Relaxed structures: TaMnSe5

A uniaxial stress strained TaMnSe5 along [010]. Positive strain is tensile. Indices refer to the conventional cell of the ordered crystal (P21/m). The atoms and the rest of the lattice relaxed, so that the only stress is the imposed one.

TaMnSe5 (P21/m), spin-polarized, not the ground state, relaxed in rVV10:
{"group": "P2_1/m", "cell": {"a": 9.255, "b": 3.576, "c": 10.543, "beta": 115.48}, "sites": [["Mn", "2e", 0.3203, 0.75, 0.3952], ["Se", "2e", 0.1102, 0.75, 0.1329], ["Se", "2e", 0.1353, 0.25, 0.413], ["Se", "2e", 0.2192, 0.25, 0.7436], ["Se", "2e", 0.336, 0.25, 0.0051], ["Se", "2e", 0.4793, 0.25, 0.3439], ["Ta", "2e", 0.1028, 0.75, 0.8658]]}

TaMnSe5 (P21/m), -0.75% uniaxial strain along [010], spin-polarized, not the ground state, relaxed in rVV10:
{"group": "P2_1/m", "cell": {"a": 9.283, "b": 3.549, "c": 10.563, "beta": 115.61}, "sites": [["Mn", "2e", 0.3202, 0.75, 0.3953], ["Se", "2e", 0.1107, 0.75, 0.1331], ["Se", "2e", 0.1353, 0.25, 0.4133], ["Se", "2e", 0.2193, 0.25, 0.7438], ["Se", "2e", 0.336, 0.25, 0.0052], ["Se", "2e", 0.4794, 0.25, 0.344], ["Ta", "2e", 0.1025, 0.75, 0.8658]]}

TaMnSe5 (P21/m), +0.75% uniaxial strain along [010], spin-polarized, not the ground state, relaxed in rVV10:
{"group": "P2_1/m", "cell": {"a": 9.23, "b": 3.603, "c": 10.525, "beta": 115.37}, "sites": [["Mn", "2e", 0.3204, 0.75, 0.3952], ["Se", "2e", 0.1097, 0.75, 0.1327], ["Se", "2e", 0.1354, 0.25, 0.4128], ["Se", "2e", 0.2189, 0.25, 0.7432], ["Se", "2e", 0.3358, 0.25, 0.0048], ["Se", "2e", 0.4792, 0.25, 0.3439], ["Ta", "2e", 0.1029, 0.75, 0.8656]]}

TaMnSe5 (P21/m), +1.5% uniaxial strain along [010], spin-polarized, not the ground state, relaxed in rVV10:
{"group": "P2_1/m", "cell": {"a": 9.205, "b": 3.63, "c": 10.507, "beta": 115.26}, "sites": [["Mn", "2e", 0.3205, 0.75, 0.3952], ["Se", "2e", 0.1092, 0.75, 0.1325], ["Se", "2e", 0.1354, 0.25, 0.4126], ["Se", "2e", 0.2188, 0.25, 0.7429], ["Se", "2e", 0.3357, 0.25, 0.0046], ["Se", "2e", 0.479, 0.25, 0.3439], ["Ta", "2e", 0.1031, 0.75, 0.8655]]}

TaMnSe5 (P21/m), +1.5% uniaxial strain along [010], other dimensions held, spin-polarized, not the ground state, relaxed in rVV10:
{"group": "P2_1/m", "cell": {"a": 9.255, "b": 3.63, "c": 10.543, "beta": 115.48}, "sites": [["Mn", "2e", 0.3207, 0.75, 0.3951], ["Se", "2e", 0.1092, 0.75, 0.1324], ["Se", "2e", 0.1364, 0.25, 0.4121], ["Se", "2e", 0.2168, 0.25, 0.7433], ["Se", "2e", 0.3345, 0.25, 0.0045], ["Se", "2e", 0.4785, 0.25, 0.3441], ["Ta", "2e", 0.1021, 0.75, 0.8657]]}
